Relaxed surfaces of SnTeTi2Co2 (P-4m2)

Miller indices refer to the conventional cell with roughly a = 4.1 Å, c = 5.8 Å. A slab's termination, or an adsorbate's site, needn't be the most stable one. Unless it was free, the lattice is the bulk crystal's, which may come from another functional.

A (112) slab (8 Co, 4 Sn, 4 Te and 8 Ti atoms), relaxed in RPBE:
24
Lattice="5.9463 0 0 0 8.4116 0 0 0 21.107" pbc="T T F"
Sn 0.082 4.219 7.179
Te 0.093 8.396 7.183
Ti 3.045 0.035 7.567
Co 4.47 2.056 7.56
Ti 3.048 4.172 7.602
Co 4.432 6.361 7.638
Ti 5.882 2.089 9.396
Ti 5.862 6.335 9.412
Co 1.482 8.38 9.39
Co 1.483 4.247 9.506
Sn 2.909 2.099 9.607
Te 2.891 6.317 9.587
Sn 5.882 0.012 11.5
Te 5.864 4.206 11.52
Co 4.456 6.275 11.601
Ti 2.909 0.022 11.711
Co 4.455 2.142 11.717
Ti 2.889 4.188 11.695
Co 1.497 0.055 13.547
Ti 0.072 2.076 13.54
Co 1.459 4.161 13.469
Ti 0.074 6.35 13.505
Te 3.066 2.126 13.924
Sn 3.055 6.303 13.928

A (112) slab with H added as an adsorbate (8 Co, 1 H, 4 Sn, 4 Te and 8 Ti atoms, net moment 1 μB), relaxed in RPBE with the first 12 atoms held:
25
Lattice="5.9463 0 0 0 8.4116 0 0 0 21.107" pbc="T T F"
Sn 0.082 4.219 5.929
Te 0.093 8.396 5.933
Ti 3.045 0.035 6.317
Co 4.47 2.056 6.31
Ti 3.048 4.172 6.352
Co 4.432 6.361 6.388
Ti 5.882 2.089 8.146
Co 1.482 8.38 8.14
Ti 5.862 6.335 8.162
Co 1.483 4.247 8.256
Te 2.891 6.317 8.337
Sn 2.909 2.099 8.357
Sn 5.913 0.015 10.221
Te 5.847 4.209 10.312
Ti 2.956 0.02 10.433
Co 4.434 6.301 10.365
Co 4.435 2.12 10.476
Ti 2.87 4.175 10.456
Co 1.462 4.163 12.244
Ti 0.012 2 12.334
Ti 0.023 6.448 12.315
Co 1.404 0.026 12.365
Sn 2.947 6.333 12.592
Te 3.006 2.087 12.66
H 0.129 0.163 13.368

A (112) slab with H added as an adsorbate (8 Co, 1 H, 4 Sn, 4 Te and 8 Ti atoms, net moment 1 μB), relaxed in RPBE with the first 12 atoms held:
25
Lattice="5.9463 0 0 0 8.4116 0 0 0 21.107" pbc="T T F"
Sn 0.082 4.219 5.929
Te 0.093 8.396 5.933
Ti 3.045 0.035 6.317
Co 4.47 2.056 6.31
Ti 3.048 4.172 6.352
Co 4.432 6.361 6.388
Ti 5.882 2.089 8.146
Co 1.482 8.38 8.14
Ti 5.862 6.335 8.162
Co 1.483 4.247 8.256
Te 2.891 6.317 8.337
Sn 2.909 2.099 8.357
Sn 5.89 0.005 10.267
Te 5.867 4.211 10.265
Ti 2.908 4.179 10.431
Co 4.43 6.272 10.376
Ti 2.924 0.041 10.464
Co 4.449 2.148 10.468
Co 1.429 4.172 12.223
Co 1.523 0.064 12.3
Ti 0.053 2.097 12.293
Ti 0.006 6.322 12.3
Sn 2.924 6.294 12.564
Te 3.043 2.152 12.691
H 4.571 6.213 13.642
